Relaxed structures from a DFT study of S on N's site at the inversion domain boundary of the type IDB* on (10-10) in InN (P63mc)

They can include metastable forms and reference structures, such as a clean host or a free molecule. Learned potentials proposed many of the starting structures, and made any amorphous part.

A guest at one site (In144N143S, charge +1), relaxed in r2SCAN:
288
Lattice="10.6427 0 0 0 11.4441 0 0 0 36.9844" pbc="T T T"
In 0 5.719 0.944
In 3.546 5.719 0.944
In 7.094 5.721 0.938
N 3.548 9.271 0.949
N 7.094 9.272 0.941
N 10.641 9.271 0.949
In 0.002 11.441 0.932
In 3.544 11.441 0.932
In 7.094 11.441 0.906
N 0.002 3.55 0.957
N 3.544 3.55 0.957
N 7.094 3.553 0.953
N 5.328 0.695 1.936
N 8.861 0.695 1.936
N 1.773 0.683 1.971
In 1.773 2.852 1.97
In 5.32 2.864 1.965
In 8.869 2.864 1.965
N 1.773 6.406 1.978
N 5.322 6.405 1.975
N 8.867 6.405 1.975
In 1.773 8.576 1.954
In 5.325 8.573 1.952
In 8.864 8.573 1.952
N 1.773 3.528 4.034
N 5.319 3.538 4.031
N 8.869 3.538 4.031
In 1.773 5.698 4.012
In 5.331 5.708 4.013
In 8.857 5.708 4.013
N 1.773 9.265 4.016
N 5.326 9.27 4.009
N 8.862 9.27 4.009
In 1.773 11.431 4.006
In 5.35 11.439 3.955
In 8.839 11.439 3.955
N 3.574 0.689 4.989
N 7.094 0.676 5.044
N 10.614 0.689 4.989
In 7.094 2.847 5.041
N 3.549 6.386 5.033
N 10.639 6.386 5.033
In 3.552 8.54 4.99
In 10.637 8.54 4.99
In 7.094 8.573 5.031
In 0 2.862 5.055
In 3.546 2.862 5.055
N 7.094 6.406 5.056
In 3.812 11.327 6.935
In 10.377 11.327 6.936
In 7.094 0.01 7.107
N 7.094 3.55 7.095
N 3.551 3.593 7.108
N 10.638 3.593 7.108
In 7.094 5.712 7.107
In 3.568 5.769 7.098
In 10.621 5.769 7.098
N 3.577 9.208 7.06
N 10.612 9.208 7.06
N 7.094 9.288 7.085
S 1.773 0.569 8.135
N 5.351 0.699 8.12
N 8.838 0.699 8.12
In 5.319 2.91 8.113
In 8.87 2.91 8.113
N 1.773 6.386 8.114
N 5.336 6.386 8.126
N 8.853 6.386 8.126
In 1.773 8.623 8.087
In 5.346 8.578 8.107
In 8.843 8.578 8.107
In 1.773 3.163 8.191
N 1.774 8.622 10.248
In 5.319 0.683 10.29
In 8.871 0.683 10.29
N 5.315 2.886 10.27
N 8.875 2.886 10.27
N 1.774 2.955 10.326
In 1.774 6.421 10.287
In 5.327 6.405 10.292
In 8.863 6.405 10.292
N 5.321 8.616 10.263
N 8.869 8.616 10.263
In 1.774 0.802 10.616
N 7.095 0.011 11.284
In 3.583 3.602 11.311
In 7.095 3.557 11.271
In 10.607 3.602 11.311
N 7.095 5.722 11.287
N 3.549 5.754 11.289
N 10.641 5.754 11.289
In 0.002 9.285 11.265
In 3.545 9.285 11.265
In 7.095 9.289 11.268
N 3.583 0.012 11.353
N 10.607 0.012 11.353
In 7.095 0.711 13.345
N 3.551 2.88 13.342
N 7.095 2.878 13.323
N 10.639 2.88 13.342
In 7.095 6.432 13.341
N 0.001 8.61 13.32
N 3.547 8.61 13.32
N 7.095 8.599 13.316
In 3.579 0.713 13.414
In 10.611 0.713 13.414
In 0 6.445 13.351
In 3.548 6.445 13.351
N 1.774 0.021 14.365
N 5.346 0.006 14.383
N 8.844 0.006 14.383
In 1.774 3.572 14.366
In 5.33 3.571 14.368
In 8.861 3.571 14.368
N 1.774 5.741 14.351
N 5.322 5.74 14.352
N 8.869 5.74 14.352
In 1.774 9.292 14.356
In 5.326 9.281 14.356
In 8.864 9.281 14.356
In 1.774 0.705 16.426
In 5.331 0.703 16.433
In 8.86 0.703 16.433
N 1.774 2.874 16.403
N 5.324 2.873 16.405
N 8.867 2.873 16.405
In 1.774 6.427 16.41
In 5.322 6.425 16.411
In 8.869 6.425 16.411
N 1.774 8.597 16.395
N 5.322 8.593 16.398
N 8.869 8.593 16.398
N 3.55 0.009 17.428
N 7.096 0.004 17.444
N 10.641 0.009 17.428
In 0 3.563 17.432
In 3.549 3.563 17.432
In 7.096 3.564 17.437
N 0.001 5.732 17.421
N 3.548 5.732 17.421
N 7.096 5.732 17.423
In 0 9.283 17.427
In 3.549 9.283 17.427
In 7.096 9.28 17.431
In 0 0.697 19.483
In 3.548 0.697 19.482
In 7.096 0.697 19.492
N 0 2.867 19.471
N 3.548 2.867 19.471
N 7.096 2.867 19.475
In 0.001 6.42 19.476
In 3.548 6.42 19.476
In 7.096 6.419 19.478
N 0.001 8.589 19.467
N 3.548 8.589 19.467
N 7.096 8.588 19.471
N 1.774 0.004 20.493
N 5.32 0.004 20.497
N 8.872 0.004 20.497
In 1.774 3.558 20.496
In 5.321 3.558 20.498
In 8.871 3.558 20.498
N 1.774 5.727 20.489
N 5.321 5.727 20.49
N 8.87 5.727 20.49
In 1.774 9.279 20.494
In 5.321 9.279 20.495
In 8.87 9.279 20.495
In 1.774 0.693 22.545
In 5.321 0.693 22.548
In 8.871 0.693 22.548
N 1.774 2.863 22.538
N 5.322 2.863 22.54
N 8.87 2.863 22.54
In 1.774 6.415 22.543
In 5.322 6.415 22.544
In 8.87 6.415 22.544
N 1.774 8.585 22.536
N 5.322 8.585 22.537
N 8.87 8.585 22.537
N 0.002 0.002 23.56
N 3.547 0.002 23.56
N 7.096 0.003 23.559
In 0.001 3.559 23.555
In 3.548 3.559 23.555
In 7.096 3.559 23.555
N 0.001 5.725 23.557
N 3.548 5.725 23.557
N 7.096 5.725 23.557
In 0.001 9.281 23.553
In 3.548 9.281 23.553
In 7.096 9.281 23.553
In 0.001 0.69 25.615
In 3.548 0.69 25.615
In 7.096 0.69 25.615
N 0.001 2.854 25.6
N 3.548 2.854 25.6
N 7.096 2.854 25.6
In 0.001 6.412 25.614
In 3.548 6.412 25.614
In 7.096 6.412 25.614
N 0.001 8.575 25.599
N 3.548 8.575 25.599
N 7.096 8.576 25.599
N 1.774 0.013 26.6
N 5.322 0.014 26.6
N 8.87 0.014 26.6
In 1.774 3.53 26.597
In 5.322 3.53 26.597
In 8.869 3.53 26.597
N 1.774 5.736 26.601
N 5.322 5.736 26.601
N 8.869 5.736 26.601
In 1.774 9.252 26.596
In 5.322 9.252 26.596
In 8.869 9.252 26.596
In 1.774 0.035 28.757
In 5.322 0.035 28.758
In 8.869 0.035 28.758
N 1.774 3.551 28.757
N 5.322 3.551 28.757
N 8.869 3.551 28.757
In 1.774 5.757 28.759
In 5.322 5.757 28.759
In 8.869 5.757 28.759
N 1.774 9.272 28.755
N 5.322 9.273 28.756
N 8.869 9.273 28.756
In 0 2.874 29.741
In 3.548 2.874 29.741
In 7.095 2.874 29.742
In 0 8.596 29.74
In 3.548 8.596 29.739
In 7.095 8.596 29.74
N 0.001 0.711 29.755
N 3.547 0.711 29.755
N 7.095 0.711 29.756
N 0 6.432 29.758
N 3.548 6.432 29.758
N 7.095 6.432 29.758
In 0.001 0.004 31.797
In 3.546 0.004 31.797
In 7.095 0.005 31.799
N 0 3.56 31.8
N 3.547 3.56 31.8
N 7.095 3.56 31.801
In 0 5.726 31.802
In 3.547 5.726 31.802
In 7.095 5.726 31.802
N 0.001 9.282 31.798
N 3.547 9.282 31.798
N 7.095 9.282 31.799
N 1.774 0.7 32.816
N 5.32 0.701 32.813
N 8.87 0.701 32.813
In 1.774 2.87 32.813
In 5.321 2.87 32.813
In 8.869 2.87 32.813
N 1.774 6.421 32.821
N 5.321 6.421 32.82
N 8.869 6.421 32.82
In 1.774 8.591 32.811
In 5.321 8.591 32.809
In 8.87 8.591 32.809
In 1.773 0.003 34.854
In 5.317 0.004 34.85
In 8.872 0.004 34.851
N 1.773 3.557 34.869
N 5.319 3.557 34.869
N 8.87 3.557 34.869
In 1.773 5.725 34.862
In 5.319 5.725 34.86
In 8.87 5.725 34.86
N 1.773 9.278 34.866
N 5.319 9.279 34.864
N 8.87 9.279 34.864
N 0.001 0.695 35.882
N 3.546 0.695 35.882
N 7.095 0.698 35.863
In 0 2.864 35.883
In 3.546 2.864 35.882
In 7.095 2.867 35.879
N 0 6.415 35.891
N 3.547 6.415 35.891
N 7.095 6.415 35.885
In -0.001 8.585 35.876
In 3.547 8.585 35.876
In 7.095 8.584 35.87

A guest at one site (In144N143S, charge +1), relaxed in r2SCAN:
288
Lattice="10.6427 0 0 0 11.4441 0 0 0 36.9844" pbc="T T T"
In -0.001 0.018 0.942
In 3.552 0.016 0.937
In 7.089 0.016 0.936
N -0.001 3.57 0.938
N 3.569 3.579 0.923
N 7.072 3.579 0.923
In -0.001 5.742 0.938
In 3.553 5.748 0.938
In 7.088 5.748 0.938
N 3.55 9.292 0.949
N 7.091 9.292 0.949
N -0.001 9.293 0.954
In 1.801 2.882 1.902
In 8.84 2.882 1.902
N 1.777 0.713 1.969
N 5.321 0.708 1.979
N 8.865 0.713 1.969
In 5.321 2.877 1.961
N 1.774 6.427 1.969
N 5.321 6.433 1.981
N 8.867 6.427 1.969
In 1.776 8.595 1.955
In 5.321 8.603 1.97
In 8.865 8.595 1.955
In 5.321 0.017 4.02
N 1.802 3.576 3.964
N 5.32 3.567 4.02
N 8.838 3.576 3.964
In 5.32 5.737 4.019
In 1.772 5.754 4.013
In 8.869 5.754 4.013
N 1.794 9.287 4.013
N 5.321 9.291 4.029
N 8.847 9.287 4.013
In 1.805 11.442 4.001
In 8.836 11.442 4.001
In -0.001 2.761 4.727
N -0.001 0.647 5.026
In 3.547 2.873 5.027
In 7.094 2.873 5.027
N -0.001 6.493 5.012
In 3.553 8.586 5.043
In 7.088 8.586 5.043
In -0.001 8.668 5.012
N 3.548 0.711 5.058
N 7.093 0.711 5.058
N 3.544 6.418 5.052
N 7.096 6.418 5.052
In -0.001 0.044 7.117
In 3.574 0.002 7.102
In 7.067 0.002 7.102
S -0.001 3.599 7.091
N 3.576 3.593 7.081
N 7.065 3.593 7.081
In 3.542 5.765 7.111
In 7.099 5.765 7.111
In -0.001 6.108 7.108
N -0.001 9.304 7.104
N 3.567 9.295 7.093
N 7.074 9.295 7.093
N 1.797 0.627 8.15
N 5.321 0.715 8.117
In 5.321 2.92 8.115
N 5.321 6.4 8.116
N 1.807 6.497 8.122
N 8.834 6.497 8.122
In 5.321 8.605 8.119
In 1.8 8.71 8.145
In 8.841 8.71 8.145
N 8.844 0.627 8.15
In 2.023 2.792 8.249
In 8.618 2.792 8.249
In 1.774 0.6 10.335
In 8.868 0.6 10.335
In 5.321 0.675 10.286
N 1.799 2.819 10.349
N 8.844 2.818 10.349
N 5.321 2.886 10.274
In 1.778 6.418 10.286
In 5.321 6.377 10.283
In 8.865 6.418 10.286
N 1.778 8.627 10.295
N 5.321 8.583 10.274
N 8.864 8.627 10.295
In 0 3.544 11.273
In 3.564 3.55 11.323
In 7.078 3.55 11.324
N 0 5.711 11.262
N 3.542 5.713 11.281
N 7.101 5.713 11.281
In 0 9.254 11.31
In 3.566 9.262 11.296
In 7.076 9.262 11.297
N 0 11.413 11.32
N 3.57 11.425 11.302
N 7.073 11.425 11.302
N 0 2.862 13.324
In 0 6.396 13.339
In 3.548 6.41 13.346
In 7.095 6.41 13.346
N 0 8.561 13.345
N 3.55 8.574 13.339
N 7.093 8.574 13.339
In 0 0.696 13.366
In 3.554 0.685 13.359
In 7.089 0.685 13.359
N 3.556 2.851 13.355
N 7.087 2.851 13.355
N 1.774 5.71 14.348
N 8.869 5.709 14.348
In 1.773 3.541 14.365
In 5.321 3.544 14.386
In 8.87 3.541 14.364
N 5.321 5.713 14.352
In 1.775 9.262 14.364
In 5.322 9.261 14.371
In 8.869 9.262 14.364
N 1.776 11.433 14.357
N 5.321 11.43 14.367
N 8.867 11.433 14.357
In 1.775 0.679 16.414
In 5.322 0.68 16.42
In 8.868 0.679 16.414
N 1.773 2.849 16.403
N 5.322 2.848 16.419
N 8.87 2.849 16.403
In 1.773 6.402 16.406
In 5.322 6.403 16.411
In 8.87 6.402 16.406
N 1.775 8.571 16.403
N 5.322 8.571 16.409
N 8.869 8.571 16.403
In 0 3.541 17.431
In 3.544 3.541 17.435
In 7.099 3.541 17.435
N 0 5.71 17.419
N 3.546 5.71 17.42
N 7.097 5.71 17.42
In 0 9.262 17.429
In 3.547 9.262 17.433
In 7.097 9.262 17.433
N 0 11.431 17.423
N 3.547 11.431 17.427
N 7.097 11.431 17.427
In 0 0.68 19.476
In 3.547 0.681 19.479
In 7.096 0.68 19.479
N 0 2.85 19.471
N 3.547 2.85 19.474
N 7.097 2.85 19.474
In 0 6.403 19.472
In 3.547 6.402 19.474
In 7.096 6.402 19.474
N 0 8.572 19.47
N 3.548 8.571 19.473
N 7.096 8.571 19.473
In 1.773 3.544 20.495
In 5.322 3.543 20.494
In 8.87 3.544 20.495
N 1.773 5.712 20.489
N 5.322 5.712 20.488
N 8.87 5.712 20.489
In 1.774 9.265 20.494
In 5.322 9.265 20.495
In 8.87 9.265 20.494
N 1.773 11.434 20.492
N 5.322 11.434 20.492
N 8.87 11.434 20.492
In 1.774 0.683 22.542
In 5.322 0.683 22.542
In 8.87 0.683 22.542
N 1.774 2.853 22.539
N 5.322 2.853 22.538
N 8.87 2.853 22.539
In 1.774 6.406 22.54
In 5.322 6.405 22.539
In 8.869 6.406 22.54
N 1.774 8.575 22.538
N 5.322 8.575 22.538
N 8.869 8.575 22.538
In 0 3.552 23.552
In 3.548 3.552 23.551
In 7.095 3.552 23.551
N 0 5.718 23.556
N 3.548 5.718 23.555
N 7.095 5.718 23.555
In 0 9.274 23.552
In 3.548 9.274 23.552
In 7.095 9.274 23.552
N 0 11.439 23.558
N 3.548 11.44 23.557
N 7.096 11.44 23.557
In 0 0.688 25.611
In 3.548 0.688 25.611
In 7.095 0.688 25.611
N 0 2.851 25.599
N 3.548 2.851 25.599
N 7.095 2.851 25.599
In 0 6.411 25.61
In 3.548 6.41 25.609
In 7.095 6.41 25.609
N 0 8.574 25.6
N 3.548 8.574 25.6
N 7.095 8.574 25.6
N 1.774 0.013 26.598
N 5.321 0.013 26.598
N 8.869 0.013 26.598
In 1.774 3.531 26.593
In 5.321 3.531 26.593
In 8.869 3.531 26.593
N 1.774 5.736 26.597
N 5.322 5.736 26.597
N 8.869 5.736 26.597
In 1.774 9.252 26.595
In 5.321 9.252 26.595
In 8.869 9.252 26.595
In 1.773 0.039 28.755
In 5.321 0.039 28.755
In 8.869 0.039 28.755
N 1.773 3.556 28.753
N 5.321 3.556 28.753
N 8.87 3.556 28.753
In 1.773 5.762 28.754
In 5.321 5.762 28.754
In 8.869 5.762 28.754
N 1.773 9.278 28.756
N 5.321 9.278 28.756
N 8.869 9.278 28.756
In 0 2.881 29.737
In 3.547 2.88 29.734
In 7.096 2.88 29.734
In 0 8.603 29.74
In 3.547 8.603 29.739
In 7.095 8.603 29.739
N 0 0.717 29.755
N 3.547 0.717 29.754
N 7.095 0.717 29.754
N 0 6.439 29.754
N 3.547 6.439 29.753
N 7.095 6.439 29.753
In 0 0.015 31.799
In 3.546 0.014 31.797
In 7.096 0.014 31.797
N 0 3.572 31.795
N 3.545 3.572 31.791
N 7.097 3.572 31.791
In 0 5.738 31.798
In 3.547 5.738 31.796
In 7.095 5.738 31.796
N 0 9.293 31.799
N 3.546 9.293 31.798
N 7.096 9.293 31.798
N 1.773 0.712 32.818
N 5.321 0.712 32.814
N 8.869 0.712 32.818
In 1.774 2.882 32.805
In 5.321 2.882 32.796
In 8.868 2.882 32.805
N 1.774 6.434 32.817
N 5.321 6.435 32.813
N 8.868 6.434 32.817
In 1.773 8.604 32.811
In 5.321 8.605 32.807
In 8.869 8.604 32.811
N 5.321 3.577 34.845
In 1.773 0.019 34.858
In 5.321 0.018 34.853
In 8.868 0.019 34.858
N 1.775 3.574 34.859
N 8.867 3.574 34.859
In 1.774 5.743 34.857
In 5.321 5.745 34.853
In 8.868 5.743 34.857
N 1.773 9.295 34.867
N 5.321 9.295 34.862
N 8.868 9.295 34.867
N -0.001 0.711 35.888
N 3.549 0.712 35.884
N 7.093 0.712 35.884
In -0.001 2.88 35.863
In 3.555 2.881 35.858
In 7.087 2.881 35.857
N -0.001 6.435 35.885
N 3.548 6.436 35.884
N 7.093 6.436 35.884
In -0.001 8.604 35.879
In 3.549 8.605 35.876
In 7.093 8.605 35.876

A guest at one site (In144N143S, charge +1), relaxed in r2SCAN:
288
Lattice="10.6427 0 0 0 11.4441 0 0 0 36.9844" pbc="T T T"
In -0.001 0.005 0.934
In 3.573 0.007 0.888
In 7.068 0.007 0.888
N 3.55 3.553 0.949
N 7.091 3.553 0.948
In -0.001 5.715 0.937
In 3.556 5.722 0.937
In 7.085 5.722 0.937
N -0.001 9.284 0.948
N 3.552 9.283 0.944
N 7.089 9.283 0.944
N -0.001 3.545 0.957
N 1.799 0.701 1.927
N 8.842 0.701 1.927
In 1.776 8.566 1.933
In 8.865 8.566 1.932
N 5.321 0.69 1.972
In 1.778 2.877 1.971
In 5.32 2.863 1.969
In 8.863 2.877 1.971
N 1.775 6.41 1.957
N 5.321 6.416 1.984
N 8.866 6.41 1.957
In 5.321 8.586 1.969
In 2.01 11.339 3.879
In 8.631 11.339 3.879
In 5.32 0.01 4.024
N 5.32 3.543 4.027
N 1.803 3.617 4.011
N 8.837 3.617 4.01
In 5.32 5.712 4.024
In 1.8 5.794 4.014
In 8.84 5.794 4.014
N 1.796 9.215 4.012
N 8.845 9.215 4.012
N 5.321 9.284 4.024
S -0.001 0.703 5.097
N 3.574 0.701 5.069
N 7.067 0.701 5.069
In 3.544 2.873 5.052
In 7.097 2.873 5.052
In 10.641 3.214 5.058
N -0.001 6.413 5.068
N 3.566 6.406 5.075
N 7.075 6.405 5.075
In -0.001 8.602 5.057
In 3.574 8.559 5.066
In 7.067 8.559 5.066
In 3.548 0.005 7.132
In 7.094 0.005 7.132
N 3.543 3.548 7.105
N 7.098 3.548 7.105
In 3.556 5.714 7.132
In 7.086 5.714 7.132
N -0.001 9.222 7.142
N 3.549 9.288 7.1
N 7.093 9.288 7.1
N -0.001 3.62 7.151
In -0.001 5.791 7.167
In -0.001 11.332 7.477
N 5.321 0.677 8.119
In 1.772 2.901 8.132
In 5.321 2.883 8.116
In 8.869 2.901 8.132
N 1.796 6.392 8.138
N 5.321 6.407 8.12
N 8.845 6.392 8.138
In 1.808 8.581 8.131
In 5.321 8.616 8.12
In 8.834 8.581 8.131
N 1.81 0.687 8.184
N 8.832 0.687 8.184
In 5.321 0.671 10.291
N 1.775 2.9 10.285
N 5.321 2.877 10.27
N 8.867 2.9 10.285
In 1.779 6.391 10.309
In 5.321 6.399 10.289
In 8.864 6.39 10.309
N 1.777 8.6 10.282
N 5.321 8.606 10.271
N 8.866 8.6 10.282
In 1.799 0.703 10.353
In 8.843 0.703 10.354
N 0 0.002 11.284
In 0 3.564 11.288
In 3.558 3.561 11.282
In 7.085 3.561 11.282
N 0 5.724 11.291
N 3.555 5.722 11.291
N 7.087 5.722 11.291
In 0 9.278 11.275
In 3.55 9.274 11.282
In 7.092 9.274 11.282
N 3.565 11.438 11.308
N 7.078 11.438 11.308
N 0 2.863 13.329
N 3.55 2.866 13.327
N 7.093 2.866 13.327
In 0 6.426 13.348
In 3.55 6.421 13.348
In 7.093 6.421 13.348
N 0 8.592 13.323
N 3.55 8.587 13.328
N 7.094 8.587 13.328
In 0 0.696 13.352
In 3.556 0.7 13.36
In 7.087 0.699 13.36
N 1.774 5.723 14.349
N 8.869 5.723 14.349
N 1.775 0.001 14.352
N 8.868 0.001 14.352
In 1.775 3.553 14.355
In 5.322 3.554 14.36
In 8.868 3.553 14.355
N 5.322 5.723 14.355
In 1.775 9.275 14.354
In 5.322 9.273 14.359
In 8.868 9.275 14.354
N 5.322 11.442 14.367
In 1.774 0.691 16.407
In 5.322 0.691 16.416
In 8.87 0.691 16.407
N 1.775 2.861 16.396
N 5.322 2.86 16.4
N 8.869 2.861 16.396
In 1.774 6.413 16.405
In 5.322 6.413 16.408
In 8.869 6.413 16.405
N 1.774 8.582 16.395
N 5.322 8.581 16.4
N 8.869 8.582 16.395
In 0 3.551 17.422
In 3.547 3.551 17.424
In 7.096 3.551 17.424
N 0 5.72 17.417
N 3.547 5.72 17.419
N 7.097 5.72 17.419
In 0.001 9.272 17.422
In 3.547 9.272 17.424
In 7.097 9.272 17.424
N 0.001 11.442 17.419
N 3.546 11.442 17.422
N 7.098 11.442 17.422
In 0.001 0.689 19.469
In 3.547 0.689 19.472
In 7.097 0.689 19.472
N 0.001 2.859 19.464
N 3.548 2.859 19.466
N 7.096 2.859 19.466
In 0.001 6.411 19.468
In 3.548 6.411 19.47
In 7.096 6.411 19.47
N 0.001 8.581 19.464
N 3.548 8.581 19.466
N 7.096 8.581 19.466
In 1.774 3.551 20.487
In 5.322 3.551 20.488
In 8.87 3.551 20.487
N 1.774 5.72 20.486
N 5.322 5.72 20.486
N 8.87 5.72 20.486
In 1.774 9.273 20.487
In 5.322 9.273 20.487
In 8.87 9.273 20.487
N 1.773 11.442 20.487
N 5.322 11.442 20.486
N 8.87 11.442 20.487
In 1.774 0.69 22.535
In 5.322 0.69 22.535
In 8.87 0.69 22.535
N 1.774 2.86 22.533
N 5.322 2.86 22.533
N 8.87 2.86 22.533
In 1.774 6.412 22.535
In 5.322 6.412 22.535
In 8.87 6.412 22.535
N 1.774 8.582 22.533
N 5.322 8.582 22.533
N 8.869 8.582 22.533
In 0 3.558 23.546
In 3.548 3.558 23.546
In 7.096 3.558 23.546
In 0.001 9.28 23.545
In 3.548 9.28 23.545
In 7.096 9.28 23.545
N 0 0.002 23.552
N 3.548 0.002 23.552
N 7.096 0.002 23.552
N 0 5.724 23.552
N 3.548 5.724 23.553
N 7.096 5.724 23.553
In 0 0.693 25.604
In 3.548 0.693 25.604
In 7.095 0.693 25.604
N 0 2.857 25.595
N 3.548 2.857 25.595
N 7.095 2.857 25.595
In 0 6.415 25.605
In 3.548 6.415 25.605
In 7.095 6.415 25.605
N 0 8.578 25.594
N 3.548 8.578 25.595
N 7.095 8.578 25.595
N 1.774 0.017 26.592
N 5.322 0.018 26.593
N 8.87 0.017 26.592
In 1.774 3.535 26.589
In 5.322 3.535 26.589
In 8.869 3.535 26.589
N 1.774 5.741 26.595
N 5.322 5.74 26.595
N 8.869 5.741 26.595
In 1.774 9.256 26.588
In 5.322 9.256 26.588
In 8.869 9.256 26.588
In 1.773 0.043 28.746
In 5.321 0.043 28.748
In 8.87 0.043 28.746
N 1.773 3.559 28.752
N 5.321 3.559 28.752
N 8.869 3.559 28.752
In 1.773 5.764 28.75
In 5.321 5.764 28.751
In 8.869 5.764 28.75
N 1.773 9.28 28.751
N 5.321 9.281 28.751
N 8.87 9.28 28.751
N 0 0.719 29.749
N 3.546 0.719 29.746
N 7.096 0.719 29.746
In 0 2.882 29.734
In 3.547 2.882 29.733
In 7.096 2.882 29.733
In 0 8.604 29.733
In 3.547 8.604 29.732
In 7.096 8.604 29.732
N 0 6.44 29.754
N 3.547 6.44 29.752
N 7.096 6.44 29.752
In 0 0.012 31.789
In 3.544 0.012 31.785
In 7.098 0.012 31.785
N 0 3.569 31.796
N 3.545 3.569 31.795
N 7.097 3.569 31.795
In 0 5.735 31.795
In 3.546 5.734 31.793
In 7.096 5.734 31.793
N 0 9.29 31.795
N 3.546 9.29 31.793
N 7.096 9.29 31.793
N 1.772 0.708 32.81
N 5.321 0.711 32.794
N 8.87 0.708 32.81
In 1.773 2.878 32.806
In 5.321 2.88 32.801
In 8.869 2.878 32.806
N 1.773 6.429 32.817
N 5.321 6.429 32.812
N 8.869 6.429 32.817
In 1.774 8.599 32.805
In 5.321 8.598 32.799
In 8.869 8.599 32.805
In 1.77 0.01 34.846
In 5.321 0.01 34.823
In 8.871 0.01 34.846
In 5.321 5.735 34.85
N 1.771 3.565 34.866
N 5.321 3.567 34.859
N 8.871 3.565 34.865
In 1.773 5.734 34.856
In 8.869 5.734 34.856
N 1.774 9.286 34.864
N 5.321 9.286 34.857
N 8.867 9.285 34.864
N 0 0.7 35.884
N 3.554 0.708 35.853
N 7.088 0.708 35.853
In -0.001 2.869 35.877
In 3.548 2.877 35.871
In 7.093 2.877 35.871
N -0.001 6.422 35.889
N 3.549 6.421 35.885
N 7.093 6.421 35.885
In -0.001 8.592 35.871
In 3.55 8.589 35.869
In 7.091 8.589 35.869
